Relaxed structures: P63/mmc Os(10-10) on Fd-3m Ge(100)

4 cells of Os(10-10) on 3 of Ge(100), with [1-210] along [001]; the film is strained by +3.7% and −1.7% in the plane and −0.6% along its normal. The learned potential PET-MAD placed the film on the substrate, for up to three pairs of terminations. DFT then relaxed up to 6 Å on each side of the interface, with the rest of the substrate held and the rest of the film rigid, and the same atoms of each slab alone.

The interface (Ge48H6Os40), relaxed in r2SCAN+rVV10:
94
Lattice="4.0008 4.0008 0 -8.0016 4.0008 0 0 0 48" pbc="T T F"
H -2.807 2.016 7.159
H -1.188 2.007 7.164
H 1.194 2.016 7.159
H -5.189 6.008 7.164
H -2.807 6.016 7.159
H -1.188 6.008 7.164
Ge -3.996 2.009 8.103
Ge 0.005 2.009 8.103
Ge -3.996 6.01 8.103
Ge 0.003 0.008 9.48
Ge -3.997 4.009 9.48
Ge 0.003 4.009 9.48
Ge -5.998 4.005 10.889
Ge -1.997 4.005 10.889
Ge 2.004 4.005 10.889
Ge -2 2.005 12.31
Ge 2.001 2.005 12.31
Ge -2 6.005 12.31
Ge -4.001 2 13.727
Ge 0 2 13.727
Ge -4.001 6.001 13.727
Ge 0 0 15.142
Ge -4.001 4.001 15.142
Ge 0 4.001 15.142
Ge -6.001 4.001 16.556
Ge -2 4.001 16.556
Ge 2 4.001 16.556
Ge -2 2 17.971
Ge 2 2 17.971
Ge -2 6.001 17.971
Ge -4.001 2 19.385
Ge 0 2 19.385
Ge -4.001 6.001 19.385
Ge 0 0 20.799
Ge -4.001 4.001 20.799
Ge 0 4.001 20.799
Ge -6.001 4.001 22.214
Ge -2 4.001 22.214
Ge 2 4.001 22.214
Ge -2 2 23.628
Ge 2 2 23.628
Ge -2 6.001 23.628
Ge -0.007 2.026 25.02
Ge -4.028 2.084 25.054
Ge -3.961 5.905 25.069
Ge -7.835 3.974 26.346
Ge -0.144 4.066 26.398
Ge -3.921 3.974 26.684
Ge 2.023 3.99 27.411
Ge -6.018 4.12 28.025
Ge -1.869 3.982 28.188
Ge -1.703 1.485 29.235
Ge 1.749 2.401 29.193
Ge -2.621 6.087 29.238
Os -1.524 3.443 30.72
Os -6.424 4.431 30.742
Os -4.446 6.428 30.828
Os 0.486 5.499 30.859
Os 1.001 2.946 31.541
Os -0.948 0.934 31.557
Os -3.96 3.942 31.581
Os -1.945 5.929 31.608
Os -2.464 2.438 33.111
Os -0.485 4.417 33.128
Os -5.483 5.441 33.106
Os -3.448 7.455 33.112
Os 2.032 3.939 33.833
Os 0.029 1.94 33.861
Os -4.962 2.955 33.869
Os -2.986 4.933 33.868
Os -1.469 3.44 35.469
Os -6.47 4.443 35.472
Os 0.537 5.439 35.464
Os -4.471 6.446 35.465
Os -0.968 0.941 36.23
Os 1.032 2.941 36.23
Os -3.969 3.941 36.23
Os -1.969 5.942 36.23
Os -2.467 2.441 37.831
Os -0.467 4.442 37.831
Os -5.468 5.442 37.831
Os -3.467 7.442 37.831
Os 0.034 1.94 38.609
Os -4.967 2.941 38.609
Os 2.034 3.941 38.609
Os -2.967 4.941 38.609
Os -1.463 3.445 40.17
Os -6.464 4.445 40.17
Os 0.538 5.445 40.17
Os -4.463 6.445 40.17
Os -0.965 0.946 40.812
Os 1.035 2.946 40.812
Os -3.966 3.946 40.812
Os -1.966 5.947 40.812

The strained slab of P63/mmc Os(10-10) alone (Os40), relaxed in r2SCAN+rVV10:
40
Lattice="4.0008 4.0008 0 -8.0016 4.0008 0 0 0 23.04" pbc="T T F"
Os -1.448 3.46 6.539
Os -6.449 4.461 6.539
Os 0.553 5.461 6.539
Os -4.448 6.461 6.539
Os -0.948 0.96 7.208
Os 1.053 2.961 7.208
Os -3.948 3.961 7.208
Os -1.948 5.961 7.208
Os -2.448 2.461 8.778
Os -0.447 4.461 8.778
Os -5.448 5.462 8.778
Os -3.448 7.461 8.778
Os 0.053 1.96 9.527
Os -4.948 2.961 9.527
Os 2.053 3.961 9.527
Os -2.948 4.961 9.527
Os -1.447 3.461 11.139
Os -6.449 4.461 11.139
Os 0.553 5.461 11.139
Os -4.448 6.461 11.139
Os -0.948 0.96 11.899
Os 1.052 2.96 11.899
Os -3.949 3.961 11.899
Os -1.948 5.961 11.899
Os -2.447 2.461 13.5
Os -0.446 4.461 13.5
Os -5.448 5.461 13.5
Os -3.447 7.462 13.5
Os 0.055 1.96 14.278
Os -4.947 2.96 14.278
Os 2.055 3.96 14.278
Os -2.946 4.96 14.278
Os -1.442 3.464 15.839
Os -6.443 4.464 15.839
Os 0.558 5.464 15.839
Os -4.443 6.464 15.839
Os -0.945 0.965 16.481
Os 1.055 2.965 16.481
Os -3.946 3.966 16.481
Os -1.945 5.966 16.481
